Relaxed structures from a DFT study of the aqueous equilibrium [Cr(C3H4N2)(H2O)5]³⁺ ⇌ [Cr(C3H4N2)(OH)(H2O)4]²⁺ + H⁺; ligand, in any protonation state: imidazole

They can include metastable forms and fragments. Learned potentials proposed many of the starting structures.

A dissolved species (3 C, 1 Cr, 14 H, 2 N and 5 O atoms, charge +3, quartet), relaxed in B3LYP-D4 in a continuum of water:
25
pbc="F F F"
Cr -0.268 -0.7 -0.44
C 1.252 2.795 1.293
C 1.107 1.93 0.242
N 0.301 0.879 0.655
C -0.031 1.106 1.929
N 0.531 2.252 2.335
H 1.796 3.73 1.389
H 1.514 1.983 -0.763
H -0.658 0.473 2.551
O -1.404 0.472 -1.594
O 1.295 -0.463 -1.664
O -1.841 -0.999 0.766
O 0.802 -1.908 0.743
O -0.828 -2.331 -1.507
H 1.005 -2.799 0.405
H 1.993 -1.142 -1.641
H -1.162 1.407 -1.723
H -1.92 -1.874 1.188
H -1.773 -2.568 -1.525
H -0.495 -2.423 -2.418
H 1.116 -0.264 -2.6
H -2.722 -0.763 0.425
H 0.435 2.65 3.268
H 1.617 -1.565 1.152
H -1.662 0.123 -2.467

A dissolved species (3 C, 1 Cr, 14 H, 2 N and 5 O atoms, charge +3, quartet), relaxed in B3LYP-D4 in a continuum of water:
25
pbc="F F F"
Cr 0.214 -0.836 0.096
C -1.446 2.982 -0.335
C -1.54 1.643 -0.069
N -0.276 1.085 -0.198
C 0.562 2.069 -0.535
N -0.119 3.219 -0.626
H -2.192 3.771 -0.345
H -2.407 1.048 0.199
H 1.63 1.97 -0.708
O -0.005 -0.59 2.066
O 0.715 -2.783 0.371
O 0.433 -1.109 -1.873
O -1.699 -1.394 -0.075
O 2.147 -0.352 0.259
H 1.515 -2.983 0.888
H -0.649 0.063 2.394
H 0.746 -0.37 -2.425
H -1.953 -1.901 -0.867
H 2.533 -0.313 1.153
H 0.289 4.121 -0.871
H -2.113 -1.831 0.691
H -0.106 -1.39 2.614
H 0.022 -3.398 0.669
H 0.912 -1.906 -2.164
H 2.786 -0.814 -0.312

A dissolved species with 12 outer waters (3 C, 1 Cr, 38 H, 2 N and 17 O atoms, charge +3, quartet), relaxed in B3LYP-D4 in a continuum of water:
61
pbc="F F F"
Cr -0.533 0.407 -0.421
C -2.941 3.786 -1.182
C -2.727 2.435 -1.117
N -1.436 2.214 -0.668
C -0.881 3.407 -0.466
N -1.765 4.373 -0.766
H -3.807 4.37 -1.479
H -3.398 1.615 -1.356
H 0.131 3.589 -0.118
O -0.875 0.517 1.523
O 0.421 -1.382 -0.293
O -0.323 0.348 -2.418
O -2.286 -0.539 -0.618
O 1.219 1.327 -0.182
H 0.987 -1.543 0.514
H -0.636 1.349 2.037
H -0.084 1.224 -2.845
H -2.354 -1.086 -1.455
H 1.767 1.119 0.626
H -1.586 5.373 -0.695
H -2.481 -1.172 0.127
H -0.763 -0.273 2.118
H -0.125 -2.215 -0.43
H 0.379 -0.284 -2.715
H 1.838 1.342 -0.964
O -0.592 -1.678 3.008
H 0.35 -1.859 2.769
H -0.627 -1.594 3.973
O 2.785 1.301 -2.348
H 2.675 0.356 -2.598
H 3.738 1.457 -2.264
O 2.11 2.245 4.142
H 2.102 1.765 4.987
H 2.646 3.038 4.306
O 2.763 0.779 1.929
H 3.7 0.919 1.725
H 2.58 1.309 2.745
O -2.349 -2.23 -2.673
H -1.736 -1.95 -3.369
H -1.838 -2.865 -2.117
O -2.613 -2.407 1.292
H -3.462 -2.604 1.715
H -1.971 -2.226 2.017
O 0.601 2.597 -3.448
H 0.59 2.648 -4.416
H 1.514 2.321 -3.212
O 1.836 -1.254 -2.718
H 1.584 -1.581 -1.829
H 1.986 -2.036 -3.271
O -0.288 2.694 2.847
H 0.529 2.572 3.385
H -0.982 2.936 3.479
O 1.872 -1.767 1.909
H 2.312 -0.883 2.008
H 2.574 -2.434 1.925
O -1.046 -3.54 -0.662
H -0.638 -4.431 -0.54
H -1.689 -3.407 0.069
O 0.081 -6.016 -0.352
H 0.975 -5.989 0.025
H 0.186 -6.485 -1.195

A dissolved species (3 C, 1 Cr, 13 H, 2 N and 5 O atoms, charge +2, quartet), relaxed in B3LYP-D4 in a continuum of water:
24
pbc="F F F"
Cr 0.03 0.76 0.638
C -0.005 -2.032 -2.511
C 0.573 -1.016 -1.798
N -0.273 -0.676 -0.755
C -1.339 -1.47 -0.836
N -1.204 -2.297 -1.886
H 0.323 -2.577 -3.392
H 1.521 -0.509 -1.958
H -2.196 -1.463 -0.168
O 0.531 2.166 2.061
O 0.744 2.071 -0.735
O -1.709 1.386 0.429
O -0.522 -0.451 2.169
O 1.984 0.057 0.839
H 0.081 2.094 2.921
H 2.132 -0.903 0.862
H -1.929 2.1 1.048
H -0.018 -1.274 2.292
H 0.105 2.375 -1.403
H 0.462 3.098 1.794
H 2.504 0.432 1.57
H -1.884 -3.002 -2.167
H 1.553 1.823 -1.216
H -1.464 -0.693 2.201

A dissolved species (3 C, 1 Cr, 13 H, 2 N and 5 O atoms, charge +2, quartet), relaxed in B3LYP-D4 in a continuum of water:
24
pbc="F F F"
Cr -0.755 -0.29 0.51
C 2.8 1.137 -1.239
C 2.113 0.318 -0.382
N 0.761 0.597 -0.498
C 0.634 1.565 -1.404
N 1.847 1.91 -1.866
H 3.86 1.236 -1.453
H 2.488 -0.439 0.301
H -0.298 2.018 -1.734
O -2.001 -0.01 -1.068
O -0.23 -2.108 -0.362
O -2.245 -1.369 1.454
O -1.341 1.286 1.305
O 0.478 -0.701 2.062
H -0.747 2.042 1.184
H 0.257 -0.275 2.908
H -2.254 -1.318 2.426
H -0.497 -2.912 0.115
H -2.776 0.555 -0.911
H -2.313 -0.799 -1.544
H 2.023 2.627 -2.568
H 0.683 -2.257 -0.658
H -3.154 -1.175 1.168
H 0.667 -1.635 2.255

A dissolved species (3 C, 1 Cr, 13 H, 2 N and 5 O atoms, charge +2, quartet), relaxed in B3LYP-D4 in a continuum of water:
24
pbc="F F F"
Cr -0.32 0.665 0.494
C 1.57 -2.626 -1.33
C 0.805 -2.06 -0.345
N 0.688 -0.705 -0.605
C 1.368 -0.457 -1.722
N 1.91 -1.597 -2.181
H 1.897 -3.649 -1.496
H 0.338 -2.523 0.52
H 1.481 0.512 -2.203
O 1.105 1.856 0.381
O -1.18 1.439 -1.173
O 0.394 -0.161 2.206
O -1.483 1.918 1.646
O -1.901 -0.687 0.627
H -2.135 -1.206 -0.161
H 0.904 2.719 0.774
H -0.256 -0.475 2.857
H -1.098 2.211 2.49
H -2.151 1.409 -1.23
H 2.482 -1.677 -3.02
H -2.736 -0.336 0.979
H -1.82 2.719 1.209
H -0.911 2.343 -1.411
H 1.048 0.369 2.693

A dissolved species with 12 outer waters (3 C, 1 Cr, 37 H, 2 N and 17 O atoms, charge +2, quartet), relaxed in B3LYP-D4 in a continuum of water:
60
pbc="F F F"
Cr -0.281 0.515 -0.576
C -0.394 -2.787 -3.213
C 0.253 -1.959 -2.331
N -0.636 -0.984 -1.911
C -1.791 -1.221 -2.534
N -1.677 -2.3 -3.324
H -0.054 -3.66 -3.763
H 1.278 -1.995 -1.979
H -2.7 -0.638 -2.425
O 0.137 1.993 0.777
O 0.108 1.789 -2.114
O -2.16 0.929 -0.549
O -0.543 -0.735 0.981
O 1.708 0.045 -0.582
H -0.69 2.341 1.226
H 1.908 -0.76 -0.039
H -2.373 1.523 0.194
H 0.181 -1.421 1.049
H -0.738 2.122 -2.52
H 0.616 2.762 0.379
H 2.384 0.741 -0.356
H -2.436 -2.694 -3.912
H 0.636 2.577 -1.828
H -1.431 -1.176 0.966
O -2.142 2.52 1.967
H -2.406 3.432 2.164
H -1.913 2.105 2.84
O 1.671 -2.147 0.958
H 1.645 -3.075 0.623
H 2.019 -2.137 1.877
O -3.121 -1.364 0.538
H -3.719 -1.166 1.274
H -2.975 -0.497 0.076
O 2.349 -1.569 3.542
H 1.898 -2.066 4.243
H 3.277 -1.527 3.823
O 3.536 1.932 -0.035
H 3.7 2.044 0.942
H 4.403 1.803 -0.447
O 3.795 2.181 2.634
H 3.808 3.104 2.93
H 2.918 1.827 2.921
O 1.347 1.033 3.155
H 1.625 0.092 3.207
H 1.001 1.183 2.251
O -1.214 1.325 4.222
H -1.59 0.445 4.379
H -0.285 1.16 3.93
O 1.591 3.623 -0.804
H 1.769 4.573 -0.869
H 2.448 3.172 -0.597
O -3.728 -3.426 -4.913
H -4.533 -3.613 -4.404
H -4.03 -2.862 -5.643
O 1.433 -4.601 -0.235
H 1.017 -5.295 0.299
H 0.796 -4.427 -0.948
O -2.421 2.261 -2.847
H -2.756 3.158 -2.699
H -2.518 1.791 -1.971
